Relaxed structures: Y2Ru3CoSi4

In Y2Ru3CoSi4, one Co atom in 4 was replaced by Fe or Ir. All runs used one cell of 40 atoms, in which the atoms and the lattice relaxed.

Y2Ru3CoSi4 (P-4m2), relaxed in BEEF-vdW (VASP):
{"group": "P-4m2", "cell": {"a": 4.096, "c": 9.682}, "sites": [["Co", "1a", 0, 0, 0], ["Ru", "1b", 0.5, 0.5, 0], ["Ru", "1c", 0.5, 0.5, 0.5], ["Ru", "1d", 0, 0, 0.5], ["Si", "2g", 0, 0.5, 0.1199], ["Si", "2g", 0, 0.5, 0.3764], ["Y", "2g", 0, 0.5, 0.7516]]}

Y2Ru3CoSi4 (P-4m2), relaxed in HSE06 (our DFT code):
{"group": "P-4m2", "cell": {"a": 4.086, "c": 9.546}, "sites": [["Co", "1a", 0, 0, 0], ["Ru", "1b", 0.5, 0.5, 0], ["Ru", "1c", 0.5, 0.5, 0.5], ["Ru", "1d", 0, 0, 0.5], ["Si", "2g", 0, 0.5, 0.1155], ["Si", "2g", 0, 0.5, 0.3823], ["Y", "2g", 0, 0.5, 0.7507]]}

Y2Ru3CoSi4 (P-4m2), relaxed in HISS (our DFT code):
{"group": "P-4m2", "cell": {"a": 4.086, "c": 9.466}, "sites": [["Co", "1a", 0, 0, 0], ["Ru", "1b", 0.5, 0.5, 0], ["Ru", "1c", 0.5, 0.5, 0.5], ["Ru", "1d", 0, 0, 0.5], ["Si", "2g", 0, 0.5, 0.1141], ["Si", "2g", 0, 0.5, 0.3838], ["Y", "2g", 0, 0.5, 0.7504]]}

Fe substituting for Co in Y2Ru3CoSi4 (P-4m2), 1 in 4, relaxed in r2SCAN (our DFT code):
{"group": "I-4m2", "cell": {"a": 8.183, "c": 19.227}, "sites": [["Co", "2b", 0, 0, 0.5], ["Co", "4f", 0, 0.5, 0.5001], ["Fe", "2a", 0, 0, 0], ["Ru", "2c", 0, 0.5, 0.25], ["Ru", "2d", 0, 0.5, 0.75], ["Ru", "4e", 0, 0, 0.2502], ["Ru", "8g", 0.2489, 0.2489, 0.5], ["Ru", "8h", 0.2499, 0.2501, 0.25], ["Si", "8i", 0, 0.2478, 0.0579], ["Si", "8i", 0, 0.2497, 0.5586], ["Si", "8i", 0, 0.2499, 0.1899], ["Si", "8i", 0, 0.25, 0.6899], ["Y", "8i", 0, 0.2496, 0.876], ["Y", "8i", 0, 0.2507, 0.376]]}

Fe substituting for Co in Y2Ru3CoSi4 (P-4m2), 1 in 4, relaxed in PBEsol (our DFT code):
{"group": "I-4m2", "cell": {"a": 8.116, "c": 19.193}, "sites": [["Co", "2b", 0, 0, 0.5], ["Co", "4f", 0, 0.5, 0.5002], ["Fe", "2a", 0, 0, 0], ["Ru", "2c", 0, 0.5, 0.25], ["Ru", "2d", 0, 0.5, 0.75], ["Ru", "4e", 0, 0, 0.25], ["Ru", "8g", 0.249, 0.249, 0.5], ["Ru", "8h", 0.2499, 0.2501, 0.25], ["Si", "8i", 0, 0.2483, 0.0585], ["Si", "8i", 0, 0.2497, 0.5592], ["Si", "8i", 0, 0.2499, 0.6886], ["Si", "8i", 0, 0.25, 0.1885], ["Y", "8i", 0, 0.2498, 0.876], ["Y", "8i", 0, 0.2506, 0.3761]]}

Fe substituting for Co in Y2Ru3CoSi4 (P-4m2), 1 in 4, relaxed in BEEF-vdW (VASP):
{"group": "I-4m2", "cell": {"a": 8.212, "c": 19.298}, "sites": [["Co", "2b", 0, 0, 0.5], ["Co", "4f", 0, 0.5, 0.5001], ["Fe", "2a", 0, 0, 0], ["Ru", "2c", 0, 0.5, 0.25], ["Ru", "2d", 0, 0.5, 0.75], ["Ru", "4e", 0, 0, 0.2501], ["Ru", "8g", 0.249, 0.249, 0.5], ["Ru", "8h", 0.2499, 0.2501, 0.25], ["Si", "8i", 0, 0.2479, 0.0591], ["Si", "8i", 0, 0.2496, 0.5598], ["Si", "8i", 0, 0.25, 0.6885], ["Si", "8i", 0, 0.25, 0.1884], ["Y", "8i", 0, 0.2497, 0.876], ["Y", "8i", 0, 0.2507, 0.3761]]}

Fe substituting for Co in Y2Ru3CoSi4 (P-4m2), 1 in 4, relaxed in HSE06 (our DFT code):
{"group": "I-4m2", "cell": {"a": 8.19, "c": 19.025}, "sites": [["Co", "2b", 0, 0, 0.5], ["Co", "4f", 0, 0.5, 0.0002], ["Fe", "2a", 0, 0, 0], ["Ru", "2c", 0, 0.5, 0.25], ["Ru", "2d", 0, 0.5, 0.75], ["Ru", "4e", 0, 0, 0.2505], ["Ru", "8g", 0.2486, 0.2486, 0.5], ["Ru", "8h", 0.25, 0.25, 0.25], ["Si", "8i", 0, 0.2464, 0.0567], ["Si", "8i", 0, 0.2497, 0.5575], ["Si", "8i", 0, 0.2497, 0.1914], ["Si", "8i", 0, 0.2504, 0.6911], ["Y", "8i", 0, 0.2489, 0.876], ["Y", "8i", 0, 0.2509, 0.3757]]}

Fe substituting for Co in Y2Ru3CoSi4 (P-4m2), 1 in 4, relaxed in HISS (our DFT code):
{"group": "I-4m2", "cell": {"a": 8.191, "c": 18.861}, "sites": [["Co", "2b", 0, 0, 0.5], ["Co", "4f", 0, 0.5, 0.0003], ["Fe", "2a", 0, 0, 0], ["Ru", "2c", 0, 0.5, 0.25], ["Ru", "2d", 0, 0.5, 0.75], ["Ru", "4e", 0, 0, 0.2507], ["Ru", "8g", 0.2484, 0.2484, 0.5], ["Ru", "8h", 0.25, 0.25, 0.25], ["Si", "8i", 0, 0.246, 0.0559], ["Si", "8i", 0, 0.2496, 0.1922], ["Si", "8i", 0, 0.2497, 0.5567], ["Si", "8i", 0, 0.2506, 0.6918], ["Y", "8i", 0, 0.2483, 0.876], ["Y", "8i", 0, 0.2509, 0.3755]]}

Ir substituting for Co in Y2Ru3CoSi4 (P-4m2), 1 in 4, relaxed in r2SCAN (our DFT code):
{"group": "I-4m2", "cell": {"a": 8.194, "c": 19.274}, "sites": [["Co", "2b", 0, 0, 0.5], ["Co", "4f", 0, 0.5, 0.501], ["Ir", "2a", 0, 0, 0], ["Ru", "2c", 0, 0.5, 0.25], ["Ru", "2d", 0, 0.5, 0.75], ["Ru", "4e", 0, 0, 0.2491], ["Ru", "8g", 0.2485, 0.2485, 0.5], ["Ru", "8h", 0.2498, 0.2502, 0.25], ["Si", "8i", 0, 0.2492, 0.559], ["Si", "8i", 0, 0.2492, 0.6904], ["Si", "8i", 0, 0.2507, 0.1899], ["Si", "8i", 0, 0.2578, 0.0595], ["Y", "8i", 0, 0.2488, 0.3754], ["Y", "8i", 0, 0.2522, 0.8749]]}

Ir substituting for Co in Y2Ru3CoSi4 (P-4m2), 1 in 4, relaxed in PBEsol (our DFT code):
{"group": "I-4m2", "cell": {"a": 8.128, "c": 19.24}, "sites": [["Co", "2b", 0, 0, 0.5], ["Co", "4f", 0, 0.5, 0.5013], ["Ir", "2a", 0, 0, 0], ["Ru", "2c", 0, 0.5, 0.25], ["Ru", "2d", 0, 0.5, 0.75], ["Ru", "4e", 0, 0, 0.2491], ["Ru", "8g", 0.2485, 0.2485, 0.5], ["Ru", "8h", 0.2498, 0.2502, 0.25], ["Si", "8i", 0, 0.2489, 0.5596], ["Si", "8i", 0, 0.2492, 0.6891], ["Si", "8i", 0, 0.2507, 0.1886], ["Si", "8i", 0, 0.2584, 0.06], ["Y", "8i", 0, 0.2487, 0.3755], ["Y", "8i", 0, 0.2518, 0.8751]]}

Ir substituting for Co in Y2Ru3CoSi4 (P-4m2), 1 in 4, relaxed in BEEF-vdW (VASP):
{"group": "I-4m2", "cell": {"a": 8.224, "c": 19.346}, "sites": [["Co", "2b", 0, 0, 0.5], ["Co", "4f", 0, 0.5, 0.5012], ["Ir", "2a", 0, 0, 0], ["Ru", "2c", 0, 0.5, 0.25], ["Ru", "2d", 0, 0.5, 0.75], ["Ru", "4e", 0, 0, 0.2491], ["Ru", "8g", 0.2484, 0.2484, 0.5], ["Ru", "8h", 0.2498, 0.2502, 0.25], ["Si", "8i", 0, 0.249, 0.5602], ["Si", "8i", 0, 0.2492, 0.689], ["Si", "8i", 0, 0.2506, 0.1885], ["Si", "8i", 0, 0.2579, 0.0605], ["Y", "8i", 0, 0.2488, 0.3755], ["Y", "8i", 0, 0.2522, 0.875]]}

Ir substituting for Co in Y2Ru3CoSi4 (P-4m2), 1 in 4, relaxed in HSE06 (our DFT code):
{"group": "I-4m2", "cell": {"a": 8.194, "c": 19.105}, "sites": [["Co", "2b", 0, 0, 0.5], ["Co", "4f", 0, 0.5, 0.5009], ["Ir", "2a", 0, 0, 0], ["Ru", "2c", 0, 0.5, 0.25], ["Ru", "2d", 0, 0.5, 0.75], ["Ru", "4e", 0, 0, 0.2493], ["Ru", "8g", 0.2487, 0.2487, 0.5], ["Ru", "8h", 0.2498, 0.2502, 0.25], ["Si", "8i", 0, 0.2492, 0.6917], ["Si", "8i", 0, 0.2497, 0.5579], ["Si", "8i", 0, 0.2505, 0.1912], ["Si", "8i", 0, 0.2578, 0.0588], ["Y", "8i", 0, 0.2489, 0.3751], ["Y", "8i", 0, 0.2524, 0.8744]]}

Ir substituting for Co in Y2Ru3CoSi4 (P-4m2), 1 in 4, relaxed in HISS (our DFT code):
{"group": "I-4m2", "cell": {"a": 8.193, "c": 18.954}, "sites": [["Co", "2b", 0, 0, 0.5], ["Co", "4f", 0, 0.5, 0.5008], ["Ir", "2a", 0, 0, 0], ["Ru", "2c", 0, 0.5, 0.25], ["Ru", "2d", 0, 0.5, 0.75], ["Ru", "4e", 0, 0, 0.2494], ["Ru", "8g", 0.2488, 0.2488, 0.5], ["Ru", "8h", 0.2499, 0.2501, 0.25], ["Si", "8i", 0, 0.2492, 0.6923], ["Si", "8i", 0, 0.2499, 0.5571], ["Si", "8i", 0, 0.2505, 0.192], ["Si", "8i", 0, 0.2577, 0.0583], ["Y", "8i", 0, 0.249, 0.375], ["Y", "8i", 0, 0.2525, 0.8742]]}
